Relaxed structures from a DFT study of a (110) superlattice of rutile TiO2 and SiO2; 3 and 1 cation planes in turn, stress-free

They can include metastable forms, forms that only their symmetry keeps from distorting, and reference structures, such as a clean host or a free molecule. Many lattices were held, and may come from another functional. Learned potentials proposed many of the starting structures, and made any amorphous part.

A crystal, started in the rutile structure (Ti3SiO8), loosely relaxed in PBEsol with the lattice free:
{"group": "Pmm2", "cell": {"a": 2.864, "b": 12.762, "c": 6.431}, "sites": [["O", "1a", 0, 0, 0.3082], ["O", "1a", 0, 0, 0.7003], ["O", "1b", 0, 0.5, 0.3204], ["O", "1b", 0, 0.5, 0.6956], ["O", "2g", 0, 0.2551, 0.8074], ["O", "2g", 0, 0.2574, 0.2002], ["O", "2h", 0.5, 0.1005, 0.0048], ["O", "2h", 0.5, 0.1568, 0.503], ["O", "2h", 0.5, 0.3596, 0.5061], ["O", "2h", 0.5, 0.4116, 0.996], ["Si", "1b", 0, 0.5, 0.9765], ["Si", "1d", 0.5, 0.5, 0.4953], ["Ti", "1a", 0, 0, 0.0041], ["Ti", "1c", 0.5, 0, 0.5039], ["Ti", "2g", 0, 0.2573, 0.5044], ["Ti", "2h", 0.5, 0.256, 0.0042]]}

A crystal, started in the rutile structure (Ti3SiO8), relaxed in PBEsol with the lattice free:
{"group": "Pmma", "cell": {"a": 5.721, "b": 12.771, "c": 6.441}, "sites": [["O", "2e", 0.25, 0, 0.3255], ["O", "2e", 0.25, 0, 0.6983], ["O", "2f", 0.25, 0.5, 0.3039], ["O", "2f", 0.25, 0.5, 0.6961], ["O", "4g", 0, 0.0883, 0], ["O", "4g", 0, 0.3995, 0], ["O", "4h", 0, 0.1406, 0.5], ["O", "4h", 0, 0.3433, 0.5], ["O", "4k", 0.25, 0.243, 0.8037], ["O", "4k", 0.25, 0.2444, 0.1964], ["Si", "2c", 0, 0, 0.5], ["Si", "2e", 0.25, 0, 0.9762], ["Ti", "2d", 0, 0.5, 0.5], ["Ti", "2f", 0.25, 0.5, 0], ["Ti", "4g", 0, 0.2441, 0], ["Ti", "4k", 0.25, 0.2428, 0.4994]]}

A crystal, started in the rutile structure (Ti3SiO8), relaxed in r2SCAN+rVV10 with the lattice free:
{"group": "Pmma", "cell": {"a": 5.729, "b": 12.739, "c": 6.44}, "sites": [["O", "2e", 0.25, 0, 0.3289], ["O", "2e", 0.25, 0, 0.6996], ["O", "2f", 0.25, 0.5, 0.3038], ["O", "2f", 0.25, 0.5, 0.6963], ["O", "4g", 0, 0.0879, 0], ["O", "4g", 0, 0.3993, 0], ["O", "4h", 0, 0.14, 0.5], ["O", "4h", 0, 0.3431, 0.5], ["O", "4k", 0.25, 0.2426, 0.8036], ["O", "4k", 0.25, 0.2441, 0.1965], ["Si", "2c", 0, 0, 0.5], ["Si", "2e", 0.25, 0, 0.9723], ["Ti", "2d", 0, 0.5, 0.5], ["Ti", "2f", 0.25, 0.5, 0], ["Ti", "4g", 0, 0.2438, 0], ["Ti", "4k", 0.25, 0.2423, 0.4992]]}

A crystal, started in the rutile structure (Ti3SiO8), relaxed in LDA with the lattice free:
{"group": "Pmmm", "cell": {"a": 2.853, "b": 6.341, "c": 12.645}, "sites": [["O", "2m", 0, 0.3036, 0], ["O", "2n", 0, 0.3084, 0.5], ["O", "2s", 0.5, 0, 0.1007], ["O", "2s", 0.5, 0, 0.4111], ["O", "2t", 0.5, 0.5, 0.1565], ["O", "2t", 0.5, 0.5, 0.3599], ["O", "4u", 0, 0.1968, 0.2561], ["Si", "1c", 0, 0, 0.5], ["Si", "1h", 0.5, 0.5, 0.5], ["Ti", "1a", 0, 0, 0], ["Ti", "1f", 0.5, 0.5, 0], ["Ti", "2r", 0, 0.5, 0.2572], ["Ti", "2s", 0.5, 0, 0.2559]]}
